Relaxed structures: C2/c SrGa4O7(100) on Fd-3m Si(110)

2 cells of SrGa4O7(100) on 5 of Si(110), with [001] along [001]; the film is strained by +4.2% and −4.8% in the plane and +0.4% along its normal. The learned potential PET-MAD placed the film on the substrate, for up to three pairs of terminations. DFT then relaxed up to 6 Å on each side of the interface, with the rest of the substrate held and the rest of the film rigid, and the same atoms of each slab alone.

The interface (48 Ga, 10 H, 84 O, 120 Si and 12 Sr atoms), relaxed in r2SCAN+rVV10:
274
Lattice="0 5.431 0 -19.2015 0 0 0 0 56" pbc="T T F"
H -19.193 2.223 7.125
H -15.353 2.223 7.125
H -11.513 2.223 7.125
H -7.673 2.223 7.125
H -3.832 2.223 7.125
H -17.27 4.58 7.125
H -13.43 4.58 7.125
H -9.589 4.58 7.125
H -5.749 4.58 7.125
H -1.909 4.58 7.125
Si -17.274 0.02 8.34
Si -13.434 0.02 8.34
Si -9.593 0.02 8.34
Si -5.753 0.02 8.34
Si -1.913 0.02 8.34
Si -19.193 1.355 8.341
Si -15.353 1.355 8.341
Si -11.513 1.355 8.341
Si -7.672 1.355 8.341
Si -3.832 1.355 8.341
Si -19.196 2.723 10.241
Si -15.355 2.723 10.241
Si -11.515 2.723 10.241
Si -7.675 2.723 10.241
Si -3.834 2.723 10.241
Si -17.275 4.077 10.239
Si -13.434 4.077 10.239
Si -9.594 4.077 10.239
Si -5.754 4.077 10.239
Si -1.913 4.077 10.239
Si -17.279 0.004 12.155
Si -13.439 0.004 12.155
Si -9.598 0.004 12.155
Si -5.758 0.004 12.155
Si -1.918 0.004 12.155
Si -19.198 1.359 12.153
Si -15.357 1.359 12.153
Si -11.517 1.359 12.153
Si -7.677 1.359 12.153
Si -3.836 1.359 12.153
Si -15.361 2.716 14.068
Si -11.521 2.716 14.068
Si -7.681 2.716 14.068
Si -3.84 2.716 14.068
Si 0 2.716 14.068
Si -17.281 4.073 14.068
Si -13.441 4.073 14.068
Si -9.601 4.073 14.068
Si -5.76 4.073 14.068
Si -1.92 4.073 14.068
Si -17.281 0 15.988
Si -13.441 0 15.988
Si -9.601 0 15.988
Si -5.76 0 15.988
Si -1.92 0 15.988
Si -15.361 1.358 15.988
Si -11.521 1.358 15.988
Si -7.681 1.358 15.988
Si -3.84 1.358 15.988
Si 0 1.358 15.988
Si -15.361 2.716 17.908
Si -11.521 2.716 17.908
Si -7.681 2.716 17.908
Si -3.84 2.716 17.908
Si 0 2.716 17.908
Si -17.281 4.073 17.908
Si -13.441 4.073 17.908
Si -9.601 4.073 17.908
Si -5.76 4.073 17.908
Si -1.92 4.073 17.908
Si -17.281 0 19.828
Si -13.441 0 19.828
Si -9.601 0 19.828
Si -5.76 0 19.828
Si -1.92 0 19.828
Si -15.361 1.358 19.828
Si -11.521 1.358 19.828
Si -7.681 1.358 19.828
Si -3.84 1.358 19.828
Si 0 1.358 19.828
Si -15.361 2.716 21.748
Si -11.521 2.716 21.748
Si -7.681 2.716 21.748
Si -3.84 2.716 21.748
Si 0 2.716 21.748
Si -17.281 4.073 21.748
Si -13.441 4.073 21.748
Si -9.601 4.073 21.748
Si -5.76 4.073 21.748
Si -1.92 4.073 21.748
Si -17.281 0 23.669
Si -13.441 0 23.669
Si -9.601 0 23.669
Si -5.76 0 23.669
Si -1.92 0 23.669
Si -15.361 1.358 23.669
Si -11.521 1.358 23.669
Si -7.681 1.358 23.669
Si -3.84 1.358 23.669
Si 0 1.358 23.669
Si -5.779 4.052 25.526
Si -19.196 2.722 25.619
Si -15.369 2.671 25.626
Si -11.523 2.697 25.599
Si -7.718 2.717 25.568
Si -3.823 2.766 25.555
Si -13.453 4.047 25.635
Si -17.275 4.072 25.602
Si -9.613 4.06 25.578
Si -1.905 4.096 25.594
Si -5.775 0.17 27.25
Si -1.946 0.077 27.48
Si -11.465 1.242 27.454
Si -7.756 1.367 27.476
Si -3.852 1.432 27.464
Si -17.338 5.394 27.549
Si -15.359 1.295 27.562
Si -0.017 1.364 27.568
Si -9.578 5.311 27.556
Si -13.411 5.402 27.595
Si -5.83 4.205 29.014
Si -7.609 2.77 29.331
Si -3.934 2.859 29.3
Si -1.965 4.092 29.305
Si -11.459 2.532 29.353
Si -15.352 2.761 29.377
Si -17.369 3.99 29.428
Si -0.165 2.621 29.549
Si -13.3 3.96 29.46
Si -9.614 3.975 29.521
O -11.674 1.729 30.881
O -3.994 2.239 30.92
O -9.76 4.853 30.921
O -0.853 1.877 31.023
O -2.097 4.6 30.96
O -12.828 4.382 31.128
Ga -6.484 5.198 31.074
Ga -6.089 2.349 31.2
Ga -11.306 0.041 31.643
Ga -15.517 2.214 31.641
Ga -17.238 4.943 31.588
Ga -2.401 2.861 31.784
Ga -0.906 0.213 32.012
O -17 1.278 32.227
Ga -12.706 2.73 32.156
O -7.014 1.087 32.27
O -5.95 3.873 32.273
O -15.794 3.993 32.307
O -18.754 4.659 32.582
O -14.095 1.796 32.713
O -11.354 0.372 33.466
O -1.948 0.573 33.5
O -11.605 3.151 33.544
O -2.257 3.191 33.568
Ga -7.591 1.306 34.025
Ga -17.273 1.37 34.077
Ga -5.842 4.047 34.104
Ga -15.481 4.09 34.119
Ga -10.941 1.819 34.648
O -9.151 1.947 34.682
Ga -1.421 1.972 34.708
O -6.346 2.443 34.74
Ga -12.112 4.585 34.689
Ga -2.521 4.701 34.707
O -7.154 5.144 34.74
O -18.85 1.933 34.776
O -16.107 2.561 34.847
O -13.883 4.578 34.832
O -4.314 4.672 34.829
O -16.659 5.291 34.846
Sr -14.558 1.107 36.122
O -11.838 1.091 36.129
Sr -4.957 1.107 36.122
O -2.237 1.091 36.129
Sr -18.119 3.805 36.135
O -11.248 3.837 36.134
Sr -8.518 3.805 36.135
O -1.647 3.837 36.134
O -16.755 2.364 37.621
O -7.154 2.364 37.621
O -15.906 5.093 37.621
O -6.305 5.093 37.621
O -18.805 0.117 37.723
O -9.204 0.117 37.723
Ga -10.92 0.678 37.661
Ga -1.319 0.678 37.661
O -13.884 2.84 37.709
O -4.283 2.84 37.709
Ga -12.168 3.4 37.658
Ga -2.567 3.4 37.658
Ga -17.205 0.755 38.338
Ga -7.605 0.755 38.338
Ga -15.474 3.479 38.335
Ga -5.873 3.479 38.335
O -10.943 2.326 38.58
O -1.342 2.326 38.58
O -12.141 5.037 38.589
O -2.54 5.037 38.589
O -16.942 0.845 40.187
O -7.341 0.845 40.187
O -15.739 3.568 40.179
O -6.139 3.568 40.179
Ga -10.677 2.421 40.426
Ga -1.077 2.421 40.426
Ga -12.407 5.131 40.432
Ga -2.807 5.131 40.432
O -18.677 3.062 41.037
O -9.077 3.062 41.037
O -14 0.337 41.056
O -4.399 0.337 41.056
Ga -16.963 2.493 41.102
Ga -7.363 2.493 41.102
O -11.975 3.516 41.145
O -2.374 3.516 41.145
Ga -15.713 5.202 41.107
Ga -6.113 5.202 41.107
O -11.132 0.817 41.152
O -1.531 0.817 41.152
O -16.048 2.102 42.641
Sr -13.318 2.071 42.642
O -6.447 2.102 42.641
Sr -3.717 2.071 42.642
O -16.638 4.787 42.636
Sr -9.758 4.803 42.63
O -7.038 4.787 42.636
Sr -0.157 4.803 42.63
O -11.954 0.629 44.128
O -2.353 0.629 44.128
O -11.106 3.359 44.129
O -1.505 3.359 44.129
O -18.657 1.121 44.177
O -9.056 1.121 44.177
Ga -16.959 1.705 44.177
Ga -7.358 1.705 44.177
O -14.018 3.836 44.177
O -4.417 3.836 44.177
Ga -15.718 4.415 44.174
Ga -6.118 4.415 44.174
Ga -10.654 1.738 44.817
Ga -1.053 1.738 44.817
Ga -12.419 4.448 44.82
Ga -2.818 4.448 44.82
O -15.762 0.617 45.131
O -6.161 0.617 45.131
O -16.911 3.334 45.139
O -7.31 3.334 45.139
O -10.758 1.747 46.651
O -1.158 1.747 46.651
O -12.318 4.461 46.654
O -2.718 4.461 46.654
Ga -15.528 0.742 46.982
Ga -5.928 0.742 46.982
Ga -17.145 3.458 46.988
Ga -7.545 3.458 46.988
Ga -12.148 0.917 47.711
Ga -2.547 0.917 47.711
O -13.941 1.356 47.652
O -4.341 1.356 47.652
O -16.893 1.768 47.65
O -7.292 1.768 47.65
Ga -10.928 3.634 47.718
Ga -1.327 3.634 47.718
O -18.733 4.067 47.662
O -9.132 4.067 47.662
O -15.781 4.485 47.651
O -6.18 4.485 47.651
Sr -18.954 0.931 48.611
Sr -9.353 0.931 48.611
Sr -13.722 3.644 48.614
Sr -4.121 3.644 48.614
O -11.636 2.376 48.883
O -2.035 2.376 48.883
O -11.442 5.091 48.883
O -1.841 5.091 48.883

The strained slab of C2/c SrGa4O7(100) alone (48 Ga, 84 O and 12 Sr atoms), relaxed in r2SCAN+rVV10:
144
Lattice="0 5.431 0 -19.2015 0 0 0 0 30.72" pbc="T T F"
O -10.805 1.29 6.628
O -1.204 1.29 6.628
O -18.877 4.109 6.601
O -9.276 4.109 6.601
O -12.335 4.004 6.702
O -2.734 4.004 6.702
O -13.874 1.393 6.768
O -4.274 1.393 6.767
Ga -17.329 4.76 6.886
Ga -7.728 4.76 6.886
Ga -12.257 2.251 7.027
Ga -2.657 2.251 7.027
Ga -10.876 4.982 6.999
Ga -1.276 4.982 6.999
O -16.98 1.081 7.319
O -7.38 1.081 7.319
Ga -15.366 2.031 7.323
Ga -5.765 2.031 7.322
O -15.779 3.878 7.288
O -6.179 3.878 7.288
O -12.168 2.369 8.997
O -2.568 2.369 8.997
O -10.846 5.087 8.983
O -1.245 5.087 8.983
Ga -15.356 4.095 9.143
Ga -5.755 4.095 9.143
Ga -17.337 1.244 9.18
Ga -7.736 1.244 9.18
O -15.724 2.249 9.375
O -6.123 2.249 9.375
Ga -10.937 1.297 9.83
Ga -1.337 1.297 9.83
Ga -12.114 4.025 9.806
Ga -2.513 4.025 9.806
O -16.78 5.043 9.808
O -7.179 5.043 9.808
O -18.781 1.895 9.975
O -9.18 1.895 9.975
O -13.86 4.619 9.95
O -4.26 4.619 9.95
Sr -14.563 1.046 11.404
O -11.843 1.03 11.411
Sr -4.962 1.046 11.404
O -2.242 1.03 11.411
Sr -18.124 3.744 11.416
Sr -8.523 3.744 11.416
O -11.253 3.775 11.415
O -1.652 3.775 11.415
Ga -10.925 0.616 12.943
Ga -1.324 0.616 12.943
O -16.76 2.303 12.902
O -7.159 2.303 12.902
Ga -12.173 3.339 12.94
Ga -2.573 3.339 12.94
O -15.911 5.032 12.903
O -6.31 5.032 12.903
O -18.81 0.056 13.005
O -9.209 0.056 13.005
O -13.889 2.779 12.991
O -4.288 2.779 12.991
Ga -17.21 0.694 13.62
Ga -7.61 0.694 13.62
Ga -15.479 3.418 13.616
Ga -5.878 3.418 13.616
O -10.948 2.265 13.861
O -1.347 2.265 13.861
O -12.146 4.976 13.871
O -2.545 4.976 13.871
O -16.947 0.784 15.468
O -7.346 0.784 15.468
O -15.745 3.506 15.461
O -6.144 3.506 15.461
Ga -10.682 2.36 15.708
Ga -1.082 2.36 15.708
Ga -12.412 5.069 15.714
Ga -2.812 5.069 15.714
O -14.005 0.276 16.337
O -4.405 0.276 16.337
O -18.683 3.001 16.318
O -9.082 3.001 16.318
O -11.137 0.756 16.433
O -1.536 0.756 16.433
Ga -16.969 2.432 16.383
Ga -7.368 2.432 16.383
O -11.98 3.455 16.427
O -2.379 3.455 16.427
Ga -15.719 5.14 16.389
Ga -6.118 5.14 16.389
O -16.053 2.041 17.923
Sr -13.323 2.01 17.924
O -6.452 2.041 17.923
Sr -3.723 2.01 17.924
O -16.643 4.726 17.918
Sr -9.763 4.742 17.912
O -7.043 4.726 17.918
Sr -0.162 4.742 17.912
O -11.959 0.568 19.41
O -2.358 0.568 19.41
O -11.111 3.297 19.41
O -1.51 3.297 19.41
O -18.662 1.06 19.458
O -9.061 1.06 19.458
Ga -16.964 1.644 19.459
Ga -7.363 1.644 19.459
O -14.023 3.775 19.459
O -4.422 3.775 19.459
Ga -15.723 4.354 19.456
Ga -6.123 4.354 19.456
Ga -10.659 1.677 20.099
Ga -1.058 1.677 20.099
Ga -12.424 4.387 20.102
Ga -2.823 4.387 20.102
O -15.767 0.556 20.413
O -6.167 0.556 20.413
O -16.916 3.273 20.42
O -7.316 3.273 20.42
O -10.763 1.686 21.933
O -1.163 1.686 21.933
O -12.323 4.4 21.935
O -2.723 4.4 21.935
Ga -15.534 0.681 22.264
Ga -5.933 0.681 22.264
Ga -17.151 3.397 22.269
Ga -7.55 3.397 22.269
O -13.947 1.295 22.933
O -4.346 1.295 22.933
O -16.898 1.707 22.932
O -7.297 1.707 22.932
O -18.738 4.006 22.944
O -9.137 4.006 22.944
O -15.786 4.424 22.933
O -6.185 4.424 22.933
Ga -12.153 0.855 22.993
Ga -2.552 0.855 22.993
Ga -10.933 3.573 22.999
Ga -1.332 3.573 22.999
Sr -18.959 0.87 23.892
Sr -9.358 0.87 23.892
Sr -13.727 3.582 23.895
Sr -4.126 3.582 23.895
O -11.641 2.314 24.165
O -2.04 2.314 24.165
O -11.447 5.03 24.165
O -1.846 5.03 24.165

The interface (48 Ga, 10 H, 84 O, 120 Si and 12 Sr atoms), relaxed in r2SCAN+rVV10:
274
Lattice="0 5.431 0 -19.2015 0 0 0 0 56" pbc="T T F"
H -19.193 2.223 6.963
H -15.353 2.223 6.963
H -11.513 2.223 6.963
H -7.673 2.223 6.963
H -3.832 2.223 6.963
H -17.27 4.58 6.963
H -13.43 4.58 6.963
H -9.589 4.58 6.963
H -5.749 4.58 6.963
H -1.909 4.58 6.963
Si -17.274 0.02 8.179
Si -13.434 0.02 8.179
Si -9.593 0.02 8.179
Si -5.753 0.02 8.179
Si -1.913 0.02 8.179
Si -19.193 1.355 8.18
Si -15.353 1.355 8.18
Si -11.513 1.355 8.18
Si -7.672 1.355 8.18
Si -3.832 1.355 8.18
Si -19.196 2.723 10.079
Si -15.355 2.723 10.079
Si -11.515 2.723 10.079
Si -7.675 2.723 10.079
Si -3.834 2.723 10.079
Si -17.275 4.077 10.078
Si -13.434 4.077 10.078
Si -9.594 4.077 10.078
Si -5.754 4.077 10.078
Si -1.913 4.077 10.078
Si -17.279 0.004 11.993
Si -13.439 0.004 11.993
Si -9.598 0.004 11.993
Si -5.758 0.004 11.993
Si -1.918 0.004 11.993
Si -19.198 1.359 11.992
Si -15.357 1.359 11.992
Si -11.517 1.359 11.992
Si -7.677 1.359 11.992
Si -3.836 1.359 11.992
Si -15.361 2.716 13.906
Si -11.521 2.716 13.906
Si -7.681 2.716 13.906
Si -3.84 2.716 13.906
Si 0 2.716 13.906
Si -17.281 4.073 13.906
Si -13.441 4.073 13.906
Si -9.601 4.073 13.906
Si -5.76 4.073 13.906
Si -1.92 4.073 13.906
Si -17.281 0 15.827
Si -13.441 0 15.827
Si -9.601 0 15.827
Si -5.76 0 15.827
Si -1.92 0 15.827
Si -15.361 1.358 15.827
Si -11.521 1.358 15.827
Si -7.681 1.358 15.827
Si -3.84 1.358 15.827
Si 0 1.358 15.827
Si -15.361 2.716 17.747
Si -11.521 2.716 17.747
Si -7.681 2.716 17.747
Si -3.84 2.716 17.747
Si 0 2.716 17.747
Si -17.281 4.073 17.747
Si -13.441 4.073 17.747
Si -9.601 4.073 17.747
Si -5.76 4.073 17.747
Si -1.92 4.073 17.747
Si -17.281 0 19.667
Si -13.441 0 19.667
Si -9.601 0 19.667
Si -5.76 0 19.667
Si -1.92 0 19.667
Si -15.361 1.358 19.667
Si -11.521 1.358 19.667
Si -7.681 1.358 19.667
Si -3.84 1.358 19.667
Si 0 1.358 19.667
Si -15.361 2.716 21.587
Si -11.521 2.716 21.587
Si -7.681 2.716 21.587
Si -3.84 2.716 21.587
Si 0 2.716 21.587
Si -17.281 4.073 21.587
Si -13.441 4.073 21.587
Si -9.601 4.073 21.587
Si -5.76 4.073 21.587
Si -1.92 4.073 21.587
Si -17.281 0 23.507
Si -13.441 0 23.507
Si -9.601 0 23.507
Si -5.76 0 23.507
Si -1.92 0 23.507
Si -15.361 1.358 23.507
Si -11.521 1.358 23.507
Si -7.681 1.358 23.507
Si -3.84 1.358 23.507
Si 0 1.358 23.507
Si -11.481 2.713 25.423
Si -7.704 2.716 25.438
Si -15.399 2.768 25.353
Si -3.833 2.776 25.371
Si -17.347 4.071 25.43
Si -13.424 4.053 25.436
Si -5.798 4.079 25.436
Si -1.862 4.056 25.412
Si -19.195 2.632 25.518
Si -9.583 4.119 25.511
Si -15.473 1.291 27.129
Si -3.828 1.278 27.14
Si -13.496 0.069 27.296
Si -5.8 0.071 27.316
Si -11.482 1.294 27.298
Si -1.891 5.42 27.337
Si -7.685 1.48 27.435
Si -17.308 5.308 27.422
Si -19.17 1.358 27.59
Si -9.529 5.428 27.552
Si -11.494 3.118 28.686
Si -1.993 3.734 28.919
Si -15.413 2.603 28.987
Si -4.057 2.571 29.009
Si -13.594 4.023 29.092
Si -5.697 4.175 29.223
Si -7.522 2.727 29.448
Si -19.077 2.955 29.483
Si -9.543 4.03 29.535
Si -17.081 4.217 29.519
O -14.87 1.545 30.18
O -4.434 1.615 30.304
Sr -12.346 0.986 30.8
O -10.049 4.706 31.077
Ga -6.222 1.468 31.235
O -0.132 2.602 31.202
O -0.742 0.064 31.325
O -10.186 1.898 31.462
Ga -14.146 3.871 31.511
Ga -4.801 4.153 31.504
Ga -15.633 1.146 31.777
O -7.375 0.241 31.968
Sr -2.753 1.293 31.99
O -2.973 3.704 31.966
Ga -1.173 3.944 32.095
Ga -9.056 0.691 32.16
Ga -18.695 1.06 32.165
O -12.632 3.052 32.167
Ga -10.864 3.385 32.217
O -14.157 0.128 32.427
O -4.817 0.261 32.516
O -15.457 2.901 32.453
O -5.792 2.859 32.456
O -17.07 0.597 32.655
O -0.286 1.487 33.823
O -10.426 3.902 33.913
O -0.835 4.136 33.919
O -9.429 1.105 33.983
Ga -13.976 0.088 34.3
Ga -4.545 0.08 34.317
Ga -15.719 2.822 34.29
Ga -6.128 2.788 34.264
O -2.851 0.761 34.685
O -12.338 0.669 34.829
Ga -10.656 0.059 34.903
Ga -1.118 0.255 34.947
Ga -9.383 2.729 34.939
Ga -19.059 2.938 34.936
O -7.714 3.367 34.935
O -15.181 1.251 35.033
O -17.315 3.299 35.028
O -14.489 3.963 35.049
O -5.683 1.25 35.124
O -4.879 3.911 35.05
O -10.378 2.436 36.448
O -0.777 2.436 36.448
Sr -13.098 2.451 36.442
Sr -3.497 2.451 36.442
Sr -16.658 5.15 36.454
O -9.787 5.181 36.453
Sr -7.058 5.15 36.454
O -0.187 5.181 36.453
O -14.446 1.007 37.94
O -4.845 1.007 37.94
O -15.294 3.709 37.94
O -5.694 3.709 37.94
O -17.345 1.462 38.043
O -7.744 1.462 38.043
Ga -19.061 2.022 37.981
Ga -9.46 2.022 37.981
O -12.424 4.185 38.028
O -2.823 4.185 38.028
Ga -10.708 4.745 37.978
Ga -1.107 4.745 37.978
Ga -15.745 2.1 38.658
Ga -6.144 2.1 38.658
Ga -14.014 4.824 38.654
Ga -4.413 4.824 38.654
O -10.681 0.951 38.908
O -1.08 0.951 38.908
O -19.084 3.671 38.899
O -9.483 3.671 38.899
O -15.482 2.189 40.506
O -5.881 2.189 40.506
O -14.279 4.912 40.498
O -4.679 4.912 40.498
Ga -18.818 3.766 40.745
Ga -9.217 3.766 40.745
Ga -10.947 1.044 40.752
Ga -1.347 1.044 40.752
Ga -14.253 1.115 41.427
Ga -4.653 1.115 41.427
O -12.54 1.682 41.375
O -2.939 1.682 41.375
Ga -15.503 3.838 41.421
Ga -5.903 3.838 41.421
O -17.217 4.407 41.356
O -7.617 4.407 41.356
O -9.672 2.162 41.471
O -0.071 2.162 41.471
O -10.515 4.861 41.464
O -0.914 4.861 41.464
Sr -17.898 0.717 42.949
Sr -8.298 0.717 42.949
O -15.178 0.701 42.956
O -5.577 0.701 42.956
O -14.588 3.447 42.961
Sr -11.858 3.415 42.962
O -4.987 3.447 42.961
Sr -2.257 3.415 42.962
O -17.255 2.65 44.17
O -7.655 2.65 44.17
O -9.739 4.762 44.447
O -0.138 4.762 44.447
Ga -14.305 0.334 44.533
Ga -4.704 0.334 44.533
O -10.54 1.982 44.497
O -0.94 1.982 44.497
Ga -15.556 3.13 44.469
Ga -5.955 3.13 44.469
O -12.585 5.187 44.699
O -2.984 5.187 44.699
Ga -18.791 3.128 44.981
Ga -9.19 3.128 44.981
Ga -10.976 0.396 45.277
Ga -1.375 0.396 45.277
O -14.474 1.978 45.399
O -4.873 1.978 45.399
O -15.504 4.691 45.505
O -5.903 4.691 45.505
O -18.699 3.038 46.793
O -9.098 3.038 46.793
O -10.542 0.378 47.226
O -0.941 0.378 47.226
Ga -13.992 2.172 47.167
Ga -4.391 2.172 47.167
O -12.217 2.66 47.23
O -2.616 2.66 47.23
Ga -15.624 4.87 47.425
Ga -6.023 4.87 47.425
Ga -10.518 2.219 47.684
Ga -0.917 2.219 47.684
O -14.23 0.555 47.878
O -4.629 0.555 47.878
Ga -18.758 4.549 47.925
Ga -9.158 4.549 47.925
O -17.233 5.415 48.013
O -7.632 5.415 48.013
O -14.775 3.437 48.172
O -5.175 3.437 48.172
Sr -12.549 4.557 48.647
Sr -2.948 4.557 48.647
O -10.261 3.519 49.022
O -0.66 3.519 49.022

The strained slab of C2/c SrGa4O7(100) alone (48 Ga, 84 O and 12 Sr atoms), relaxed in r2SCAN+rVV10:
144
Lattice="0 5.431 0 -19.2015 0 0 0 0 32" pbc="T T F"
O -14.689 2.316 6.686
O -5.088 2.316 6.686
Sr -12.405 1.28 7.05
Sr -2.804 1.28 7.05
O -10.184 2.405 7.534
O -0.583 2.405 7.534
O -17.323 0.429 7.689
O -7.723 0.429 7.689
Ga -15.795 1.29 7.786
Ga -6.194 1.29 7.786
O -10.727 5.285 7.821
O -1.127 5.285 7.821
Ga -14.437 3.615 8.031
Ga -4.836 3.615 8.031
Ga -18.937 0.969 8.278
Ga -9.336 0.969 8.278
O -14.416 0.028 8.474
O -4.815 0.028 8.474
O -12.736 3.178 8.469
O -3.136 3.178 8.469
Ga -10.963 3.671 8.542
Ga -1.363 3.671 8.542
O -15.863 2.801 8.913
O -6.262 2.801 8.913
O -19.05 1.152 10.195
O -9.45 1.152 10.195
O -10.485 3.867 10.309
O -0.884 3.867 10.309
Ga -13.973 0.008 10.425
Ga -4.372 0.008 10.425
Ga -15.768 2.704 10.728
Ga -6.168 2.704 10.728
O -12.368 0.652 10.999
O -2.768 0.652 10.999
Ga -10.647 0.08 11.172
Ga -1.046 0.08 11.172
O -15.217 1.067 11.246
O -5.616 1.067 11.246
Ga -19.004 2.712 11.238
Ga -9.403 2.712 11.238
O -14.407 3.847 11.193
O -4.806 3.847 11.193
O -17.303 3.19 11.53
O -7.702 3.19 11.53
Sr -13.091 2.42 12.739
O -10.371 2.404 12.746
Sr -3.491 2.42 12.739
O -0.771 2.404 12.746
Sr -16.652 5.119 12.752
O -9.781 5.15 12.751
Sr -7.051 5.119 12.752
O -0.18 5.15 12.751
O -14.44 0.976 14.238
O -4.839 0.976 14.238
O -15.288 3.677 14.238
O -5.687 3.677 14.238
O -17.338 1.43 14.34
O -7.738 1.43 14.34
Ga -19.054 1.991 14.278
Ga -9.454 1.991 14.278
O -12.417 4.153 14.326
O -2.816 4.153 14.326
Ga -10.702 4.714 14.275
Ga -1.101 4.714 14.275
Ga -15.739 2.068 14.955
Ga -6.138 2.068 14.955
Ga -14.007 4.793 14.952
Ga -4.406 4.793 14.952
O -10.674 0.919 15.206
O -1.074 0.919 15.206
O -19.077 3.639 15.197
O -9.476 3.639 15.197
O -15.475 2.158 16.803
O -5.874 2.158 16.803
O -14.273 4.881 16.796
O -4.672 4.881 16.796
Ga -10.941 1.013 17.049
Ga -1.34 1.013 17.049
Ga -18.811 3.735 17.043
Ga -9.211 3.735 17.043
Ga -14.247 1.084 17.724
Ga -4.646 1.084 17.724
O -12.534 1.651 17.673
O -2.933 1.651 17.673
Ga -15.497 3.806 17.718
Ga -5.896 3.806 17.718
O -17.211 4.376 17.654
O -7.61 4.376 17.654
O -9.665 2.13 17.769
O -0.064 2.13 17.769
O -10.508 4.829 17.762
O -0.907 4.829 17.762
Sr -17.892 0.685 19.247
Sr -8.291 0.685 19.247
O -15.172 0.67 19.253
O -5.571 0.67 19.253
O -14.581 3.415 19.258
Sr -11.851 3.384 19.259
O -4.981 3.415 19.258
Sr -2.251 3.384 19.259
O -17.249 2.618 20.468
O -7.648 2.618 20.468
O -9.732 4.73 20.744
O -0.132 4.73 20.744
Ga -14.298 0.302 20.831
Ga -4.698 0.302 20.831
O -10.534 1.95 20.794
O -0.933 1.95 20.794
Ga -15.55 3.098 20.766
Ga -5.949 3.098 20.766
O -12.578 5.155 20.997
O -2.977 5.155 20.997
Ga -18.784 3.096 21.279
Ga -9.183 3.096 21.279
Ga -10.97 0.364 21.575
Ga -1.369 0.364 21.575
O -14.467 1.947 21.697
O -4.867 1.947 21.697
O -15.497 4.66 21.803
O -5.896 4.66 21.803
O -18.692 3.007 23.09
O -9.091 3.007 23.09
O -10.535 0.347 23.523
O -0.934 0.347 23.523
Ga -13.986 2.141 23.464
Ga -4.385 2.141 23.464
O -12.21 2.628 23.528
O -2.61 2.628 23.528
Ga -15.617 4.838 23.723
Ga -6.016 4.838 23.723
Ga -10.512 2.188 23.981
Ga -0.911 2.188 23.981
O -14.223 0.524 24.175
O -4.623 0.524 24.175
Ga -18.752 4.518 24.223
Ga -9.151 4.518 24.223
O -17.226 5.383 24.311
O -7.625 5.383 24.311
O -14.769 3.406 24.469
O -5.168 3.406 24.469
Sr -12.542 4.526 24.945
Sr -2.941 4.526 24.945
O -10.255 3.487 25.319
O -0.654 3.487 25.319
